Relaxed surfaces of MgPt (P4/mmm)

Miller indices refer to the conventional cell with roughly a = 3.0 Å, c = 3.5 Å. A slab's termination, or an adsorbate's site, needn't be the most stable one. Unless it was free, the lattice is the bulk crystal's, which may come from another functional.

A (101) slab (4 Mg and 4 Pt atoms), relaxed in r2SCAN:
8
Lattice="2.9748 0 0 0 4.5873 0 0 0 21.1135" pbc="T T F"
Mg 0 0.531 7.025
Pt 1.487 2.825 7.313
Pt 1.487 0.539 9.344
Mg 0 2.835 9.499
Mg 0 0.553 11.615
Pt 1.487 2.848 11.77
Pt 1.487 0.562 13.801
Mg 0 2.856 14.088

A (101) slab with CO added as an adsorbate (1 C, 16 Mg, 1 O and 16 Pt atoms), relaxed in r2SCAN with the first 16 atoms held:
34
Lattice="5.9495 4.5873 0 -5.9495 4.5873 0 0 0 21.1135" pbc="T T F"
Mg 0 0.531 5.775
Mg -2.975 5.119 5.775
Mg 0 5.119 5.775
Mg 2.975 5.119 5.775
Pt -1.487 2.825 6.063
Pt 1.487 2.825 6.063
Pt -1.487 7.412 6.063
Pt 1.487 7.412 6.063
Pt -4.462 5.127 8.094
Pt -1.487 5.127 8.094
Pt 1.487 5.127 8.094
Pt 4.462 5.127 8.094
Mg -2.975 2.835 8.249
Mg 0 2.835 8.249
Mg 2.975 2.835 8.249
Mg 0 7.422 8.249
Mg -2.973 5.14 10.331
Mg 2.973 5.14 10.331
Mg 0 0.553 10.389
Mg 0 5.14 10.387
Pt -1.49 2.822 10.538
Pt 1.49 2.822 10.538
Pt -1.49 7.462 10.537
Pt 1.49 7.462 10.537
Pt -1.602 5.151 12.546
Pt 1.601 5.151 12.545
Pt -4.498 5.152 12.709
Pt 4.498 5.152 12.709
Mg 0 3.019 12.802
Mg 0 7.281 12.799
Mg -2.975 2.858 12.887
Mg 2.975 2.858 12.887
C 0 0.548 14.125
O 0 0.542 15.303

A (101) slab with CO added as an adsorbate (1 C, 16 Mg, 1 O and 16 Pt atoms), relaxed in r2SCAN with the first 16 atoms held:
34
Lattice="5.9495 4.5873 0 -5.9495 4.5873 0 0 0 21.1135" pbc="T T F"
Mg 0 0.531 5.775
Mg -2.975 5.119 5.775
Mg 0 5.119 5.775
Mg 2.975 5.119 5.775
Pt -1.487 2.825 6.063
Pt 1.487 2.825 6.063
Pt -1.487 7.412 6.063
Pt 1.487 7.412 6.063
Pt -4.462 5.127 8.094
Pt -1.487 5.127 8.094
Pt 1.487 5.127 8.094
Pt 4.462 5.127 8.094
Mg -2.975 2.835 8.249
Mg 0 2.835 8.249
Mg 2.975 2.835 8.249
Mg 0 7.422 8.249
Mg -0.017 0.559 10.359
Mg -2.958 5.147 10.359
Mg 0.015 5.147 10.36
Mg 2.96 5.147 10.36
Pt -1.487 2.857 10.528
Pt -1.488 7.444 10.528
Pt 1.487 2.786 10.569
Pt 1.487 7.51 10.566
Pt -1.46 5.169 12.547
Pt 4.435 5.169 12.547
Pt 1.487 5.17 12.562
Mg -2.956 2.838 12.829
Mg -0.018 2.916 12.833
Mg 2.993 2.916 12.833
Pt -4.462 5.176 12.753
Mg -0.019 7.425 12.829
C -4.462 5.154 14.612
O -4.462 5.145 15.763
